Relaxed crystal structures

Ba8MgHf12O32 (P1), no spin, relaxed in r2SCAN:
{"group": "P1", "cell": {"a": 12.527, "b": 6.624, "c": 11.109, "alpha": 90.49, "beta": 110.05, "gamma": 90.23}, "sites": [["Mg", "1a", 0.2458, 0.0416, 0.1847], ["Ba", "1a", 0.2864, 0.9931, 0.4699], ["Ba", "1a", 0.2789, 0, 0.9034], ["Ba", "1a", 0.7159, 0.0064, 0.0876], ["Ba", "1a", 0.7129, -0.0004, 0.5764], ["Ba", "1a", 0.7769, 0.4901, 0.4126], ["Ba", "1a", 0.7859, 0.4982, 0.9204], ["Ba", "1a", 0.2182, 0.509, 0.0741], ["Ba", "1a", 0.2191, 0.5, 0.5835], ["Hf", "1a", -0.0076, 0.0006, -0.0116], ["Hf", "1a", -0.0075, -0.0008, 0.494], ["Hf", "1a", 0.5026, 0.5013, 0.0036], ["Hf", "1a", 0.5027, 0.4962, 0.5004], ["Hf", "1a", 0.0035, 0.2657, 0.2504], ["Hf", "1a", -0.0055, 0.2654, 0.7422], ["Hf", "1a", 0.0002, 0.7379, 0.2482], ["Hf", "1a", -0.007, 0.7391, 0.741], ["Hf", "1a", 0.5015, 0.7512, 0.2543], ["Hf", "1a", 0.5077, 0.7588, 0.7549], ["Hf", "1a", 0.4829, 0.2333, 0.2457], ["Hf", "1a", 0.5065, 0.2417, 0.754], ["O", "1a", 0.0971, -0.0129, 0.2027], ["O", "1a", 0.085, 0.0034, 0.6936], ["O", "1a", 0.9099, 0.0001, 0.2952], ["O", "1a", 0.9024, -0.0032, 0.7934], ["O", "1a", 0.5869, 0.4943, 0.2026], ["O", "1a", 0.5956, 0.4993, 0.7036], ["O", "1a", 0.4094, 0.5026, 0.3024], ["O", "1a", 0.4132, 0.5007, 0.8022], ["O", "1a", 0.3992, -0.0354, 0.2935], ["O", "1a", 0.4013, -0.0013, 0.7555], ["O", "1a", 0.5891, 0.0008, 0.2347], ["O", "1a", 0.6051, 0.0014, 0.7405], ["O", "1a", 0.901, 0.4961, 0.2621], ["O", "1a", 0.8935, 0.5015, 0.7545], ["O", "1a", 0.0999, 0.5038, 0.2326], ["O", "1a", 0.0943, 0.502, 0.7272], ["O", "1a", 0.0922, 0.2167, 0.4431], ["O", "1a", 0.0806, 0.226, 0.931], ["O", "1a", 0.0904, 0.7822, 0.4425], ["O", "1a", 0.0869, 0.7889, 0.9309], ["O", "1a", 0.9086, 0.2118, 0.061], ["O", "1a", 0.8975, 0.2096, 0.5515], ["O", "1a", 0.9052, 0.7882, 0.0577], ["O", "1a", 0.8992, 0.7843, 0.5503], ["O", "1a", 0.6017, 0.7022, 0.4444], ["O", "1a", 0.5991, 0.7169, 0.9457], ["O", "1a", 0.5867, 0.2765, 0.4374], ["O", "1a", 0.6, 0.2906, 0.944], ["O", "1a", 0.4066, 0.7167, 0.0592], ["O", "1a", 0.4113, 0.7069, 0.5653], ["O", "1a", 0.4111, 0.2771, 0.0496], ["O", "1a", 0.409, 0.2891, 0.5647]]}
